Relaxed point defects in ScHfSi2 (Amm2)

Each is one defect in a periodic cell, named by the atoms that it adds and removes. Nearby atoms may have rearranged, and its site needn't be the most stable one. Unless it was free, the lattice is the bulk crystal's, which may come from another functional.

One Sc vacancy (Hf12Sc11Si24), relaxed in r2SCAN:
47
Lattice="0 0 -9.8348 -7.4018 5.7315 4.9174 7.4018 5.7315 -4.9174" pbc="T T T"
Si 3.714 5.731 -10.66
Si 1.801 1.852 -9.041
Si 1.862 5.731 -9.045
Si 5.564 5.731 -9.041
Si 1.801 9.611 -9.041
Sc 0 3.84 -8.44
Sc 3.704 3.821 -8.433
Sc 0 7.623 -8.44
Sc 3.704 7.642 -8.433
Hf -1.85 1.922 -6.293
Hf 1.85 1.922 -6.293
Hf -1.86 5.731 -6.299
Hf 1.86 5.731 -6.299
Hf 5.557 5.731 -6.288
Hf -1.85 9.541 -6.293
Hf 1.85 9.541 -6.293
Si 0 0 -5.801
Si -3.717 3.808 -5.705
Si 0 3.831 -5.739
Si 3.717 3.808 -5.705
Si 0 7.632 -5.739
Si -3.717 7.655 -5.705
Si 3.717 7.655 -5.705
Si -1.851 3.825 -4.125
Si 1.851 3.825 -4.125
Si -1.851 7.638 -4.125
Si 1.851 7.638 -4.125
Sc 0 1.914 -3.524
Sc -3.715 5.731 -3.524
Sc 0 5.731 -3.516
Sc 3.715 5.731 -3.524
Sc 0 9.549 -3.524
Hf -1.847 3.827 -1.38
Hf 1.847 3.827 -1.38
Hf -1.847 7.636 -1.38
Hf 1.847 7.636 -1.38
Si 0 1.901 -0.809
Si -3.714 5.731 -0.825
Si 0 5.731 -0.803
Si 0 9.562 -0.809
Si -1.801 1.852 0.794
Si -5.564 5.731 0.794
Si -1.862 5.731 0.79
Si -1.801 9.611 0.794
Sc -3.704 3.821 1.402
Sc -3.704 7.642 1.402
Hf -5.557 5.731 3.547

One Hf vacancy (Hf11Sc12Si24), relaxed in r2SCAN:
47
Lattice="0 0 -9.8348 -7.4018 5.7315 4.9174 7.4018 5.7315 -4.9174" pbc="T T T"
Si 3.723 5.731 -10.632
Si 1.85 1.922 -9.05
Si 1.85 9.54 -9.05
Si 1.85 5.731 -9.041
Si 5.575 5.731 -9.016
Sc 0.001 3.835 -8.43
Sc 3.7 3.835 -8.43
Sc 0.001 7.628 -8.43
Sc 3.7 7.628 -8.43
Hf -1.833 1.909 -6.295
Hf 1.85 1.918 -6.317
Hf -1.852 5.731 -6.286
Hf 1.85 5.731 -6.296
Hf 5.553 5.731 -6.286
Hf 1.85 9.545 -6.317
Hf -1.833 9.554 -6.295
Si 0.005 3.822 -5.72
Si 3.696 3.822 -5.72
Si -3.744 3.862 -5.721
Si -3.744 7.601 -5.721
Si 0.005 7.641 -5.72
Si 3.696 7.641 -5.72
Si -1.858 3.803 -4.143
Si 1.85 3.832 -4.108
Si 1.85 7.631 -4.108
Si -1.858 7.659 -4.143
Sc -7.395 5.731 -3.554
Sc -3.707 5.731 -3.554
Sc 0.019 1.911 -3.519
Sc -0.009 5.731 -3.515
Sc 3.71 5.731 -3.515
Sc 0.019 9.552 -3.519
Hf -1.868 3.823 -1.378
Hf 1.85 3.865 -1.369
Hf -1.868 7.64 -1.378
Hf 1.85 7.598 -1.369
Si 0.043 1.87 -0.803
Si -7.393 5.731 -0.837
Si -3.71 5.731 -0.837
Si -0.022 5.731 -0.798
Si 0.043 9.593 -0.803
Si -5.551 5.731 0.736
Si -1.843 1.928 0.775
Si -1.874 5.731 0.819
Si -1.843 9.535 0.775
Sc -3.72 3.821 1.398
Sc -3.72 7.642 1.398

One Si vacancy (Hf12Sc12Si23, net moment 0.8 μB), relaxed in r2SCAN:
47
Lattice="0 0 -9.8348 -7.4018 5.7315 4.9174 7.4018 5.7315 -4.9174" pbc="T T T"
Sc 7.392 5.731 -13.347
Si 3.688 5.731 -10.658
Si 1.85 5.731 -9.052
Si 5.553 5.731 -9.063
Si 1.85 1.912 -9.029
Si 1.85 9.55 -9.029
Sc -0.009 3.822 -8.435
Sc 3.709 3.822 -8.435
Sc -0.009 7.641 -8.435
Sc 3.709 7.641 -8.435
Hf -1.856 1.904 -6.308
Hf 1.85 1.887 -6.302
Hf -1.865 5.731 -6.312
Hf 1.85 5.731 -6.305
Hf 5.566 5.731 -6.312
Hf -1.856 9.559 -6.308
Hf 1.85 9.576 -6.302
Si -3.701 3.823 -5.724
Si -0.002 3.821 -5.727
Si 3.703 3.821 -5.727
Si -3.701 7.64 -5.724
Si -0.002 7.642 -5.727
Si 3.703 7.642 -5.727
Si -1.837 3.814 -4.131
Si 1.85 3.778 -4.128
Si -1.837 7.649 -4.131
Si 1.85 7.685 -4.128
Sc 0.011 1.87 -3.518
Sc -3.691 5.731 -3.513
Sc 0.014 5.731 -3.524
Sc 3.687 5.731 -3.524
Sc 0.011 9.593 -3.518
Hf -1.845 3.827 -1.391
Hf 1.85 3.812 -1.388
Hf -1.845 7.635 -1.391
Hf 1.85 7.651 -1.388
Si 0 1.909 -0.806
Si -7.385 5.731 -0.77
Si -3.717 5.731 -0.77
Si 0.013 5.731 -0.823
Si 0 9.554 -0.806
Si -1.864 1.918 0.787
Si -1.852 5.731 0.772
Si -1.864 9.545 0.787
Sc -3.712 3.861 1.4
Sc -3.712 7.602 1.4
Hf -5.551 5.731 3.611
